Relaxed structures from a DFT study of the aqueous cleavage of the Si-O bond of SiF3-OSO2OH (a cluster model of SiO2 in sulfuric acid) by water (helped by H3PO4); 3 further explicit waters

They can include metastable forms and fragments. Learned potentials proposed many of the starting structures.

The reactants' complex (3 F, 12 H, 12 O, 1 P, 1 S and 1 Si atoms, singlet), relaxed in B3LYP-D4 in a continuum of water:
30
pbc="F F F"
O 1.027 2.535 0.625
S -0.189 2.522 -0.167
O -0.601 3.798 -0.684
O -1.265 1.72 0.41
O 0.185 1.63 -1.495
Si 1.508 1.207 -2.296
F 1.143 0.021 -3.275
F 2.024 2.403 -3.191
F 2.72 0.769 -1.389
O -0.087 -0.79 3.2
O -0.813 -2.341 1.302
P -0.603 -1.852 -0.092
O 0.825 -1.232 -0.317
O -0.759 -3.002 -1.122
O -1.659 -0.774 -0.554
O -0.662 -2.389 -3.611
O 1.852 0.117 1.709
O -1.703 1.177 3.13
H -1.548 0.136 -0.172
H 0.742 -0.404 2.77
H -0.774 -0.016 3.223
H -0.426 -1.458 2.498
H 1.253 -0.775 0.471
H -0.734 -2.75 -2.115
H -0.129 -1.581 -3.699
H -1.537 -2.15 -3.958
H 1.685 1.045 1.427
H 2.799 0.048 1.912
H -1.641 1.451 2.19
H -2.633 0.935 3.269

The products' complex (3 F, 12 H, 12 O, 1 P, 1 S and 1 Si atoms, singlet), relaxed in B3LYP-D4 in a continuum of water:
30
pbc="F F F"
O 1.332 -3.814 0.043
S 1.101 -2.386 0.056
O 2.174 -1.64 0.747
O -0.223 -1.984 0.535
O 1.18 -1.97 -1.47
Si -2.763 -1.286 -1.098
F -4.161 -1.106 -1.837
F -3.151 -1.798 0.351
F -2.015 -2.444 -1.876
O -1.991 0.106 -1.077
O 0.438 0.507 -1.764
P 1.171 1.718 -1.243
O 0.831 3.009 -2.105
O 0.895 2.123 0.189
O 2.711 1.395 -1.453
O 1.721 0.53 2.042
O -1.476 1.623 1.069
O -0.714 -0.291 2.597
H -1.281 0.9 1.768
H -1.155 -0.625 3.394
H -1.028 0.246 -1.392
H 0.938 -0.996 -1.596
H 0.908 2.895 -3.069
H 1.957 -0.322 1.523
H 0.854 0.299 2.494
H 1.469 1.218 1.329
H -0.554 1.923 0.737
H -1.864 1.129 0.293
H 3.326 2.083 -1.143
H -0.629 -1.04 1.956

An intermediate (3 F, 12 H, 12 O, 1 P, 1 S and 1 Si atoms, singlet), relaxed in B3LYP-D4 in a continuum of water:
30
pbc="F F F"
O 0.388 2.591 0.688
S -0.009 2.185 -0.661
O 0.297 3.167 -1.681
O -1.451 1.795 -0.681
O 0.767 0.876 -0.943
Si 1.464 0.159 -2.429
F 0.159 0.613 -3.28
F 2.746 1.143 -2.292
F 2.123 -0.565 -3.774
O -1.027 -0.634 2.357
O 1.463 -1.323 -1.635
P 1.135 -1.934 -0.246
O -0.318 -1.852 0.122
O 1.632 -3.41 -0.473
O 2.081 -1.342 0.834
O -2.127 -0.617 -1.15
O 1.24 0.623 2.293
O -2.654 1.192 1.738
H 1.773 -0.541 1.383
H -0.166 -0.125 2.51
H -1.747 0.085 2.109
H -0.837 -1.172 1.529
H -1.397 -1.18 -0.683
H 1.502 -4.017 0.277
H -1.86 0.372 -1.032
H -2.117 -0.828 -2.102
H 1.006 1.426 1.755
H 1.789 0.915 3.038
H -2.302 1.516 0.876
H -3.555 0.88 1.552

An intermediate (3 F, 12 H, 12 O, 1 P, 1 S and 1 Si atoms, singlet), relaxed in B3LYP-D4 in a continuum of water:
30
pbc="F F F"
O -1.669 -0.706 -2.08
S -0.401 -1.607 -1.934
O -0.787 -2.92 -2.362
O 0.695 -0.999 -2.662
O -0.04 -1.532 -0.463
Si -0.673 -2.292 1.068
F -2.123 -2.653 0.355
F -1.17 -2.761 2.579
F 0.043 -3.741 0.712
O -1.242 -0.591 1.5
O -0.025 2.574 1.098
P -0.792 2.462 -0.26
O -1.561 1.172 -0.344
O -1.701 3.737 -0.346
O 0.179 2.696 -1.449
O 2.11 0.988 -1.43
O 1.775 0.659 1.249
O 0.947 -1.734 1.796
H 1.74 0.224 -1.93
H -1.924 -0.526 2.189
H -1.405 0.119 0.793
H 0.654 1.843 1.265
H -1.625 0.124 -1.485
H -2.511 3.719 0.195
H 2.952 1.22 -1.852
H 0.981 2.062 -1.492
H 2.563 0.896 1.766
H 2.045 0.708 0.295
H 1.28 -0.793 1.59
H 1.686 -2.347 1.641

An intermediate (3 F, 12 H, 12 O, 1 P, 1 S and 1 Si atoms, singlet), relaxed in B3LYP-D4 in a continuum of water:
30
pbc="F F F"
O -1.993 -1.448 -1.823
S -1.942 -0.096 -1.289
O -2.213 -0.067 0.161
O -2.698 0.886 -2.026
O -0.411 0.358 -1.321
Si 0.762 0.504 -2.499
F 1.096 1.886 -3.265
F -0.188 -0.038 -3.732
F 1.85 -0.675 -2.674
O 1.774 1.195 -1.09
O 1.492 -2.085 0.424
P 1 -1.14 1.534
O -0.536 -1.314 1.774
O 1.678 -1.716 2.834
O 1.385 0.294 1.28
O 0.243 2.352 2.272
O -0.064 -3.266 -1.119
O -2.129 2.266 1.577
H 0.704 1.508 1.916
H 1.657 0.814 -0.152
H -2.357 3.011 0.997
H 0.417 -3.503 -1.928
H -1.166 -0.827 1.161
H 1.628 -1.147 3.623
H 0.285 2.326 3.245
H 2.72 1.362 -1.246
H 0.811 -2.57 -0.226
H -0.791 2.332 1.973
H -0.781 -2.653 -1.408
H -2.234 1.452 1.027

An intermediate (3 F, 12 H, 12 O, 1 P, 1 S and 1 Si atoms, singlet), relaxed in B3LYP-D4 in a continuum of water:
30
pbc="F F F"
O 0.034 -0.366 3.194
S 0.537 -0.953 1.985
O -0.055 -2.208 1.579
O 2.075 -1.281 2.167
O 0.477 -0.001 0.821
Si 1.328 1.621 0.476
F 2.379 1.353 1.767
F 0.198 2.361 1.494
F 1.999 3.08 0.062
O -2.737 -0.383 -0.135
O -0.293 -2.8 -1.037
P 0.074 -1.635 -2.024
O -0.832 -0.446 -1.851
O -0.037 -2.307 -3.443
O 1.572 -1.292 -1.922
O 2.281 0.726 -0.659
O -2.398 1.444 1.527
O 0.037 1.822 -0.888
H 2.576 -0.434 2.239
H -2.557 0.402 0.558
H -1.977 -0.433 -0.821
H -0.237 -2.59 -0.065
H -2.747 -1.226 0.354
H -0.922 -2.633 -3.687
H 2.852 1.277 -1.215
H 1.865 -0.427 -1.38
H -2.967 2.202 1.317
H -1.484 1.799 1.566
H -0.744 2.353 -0.659
H -0.297 0.974 -1.32
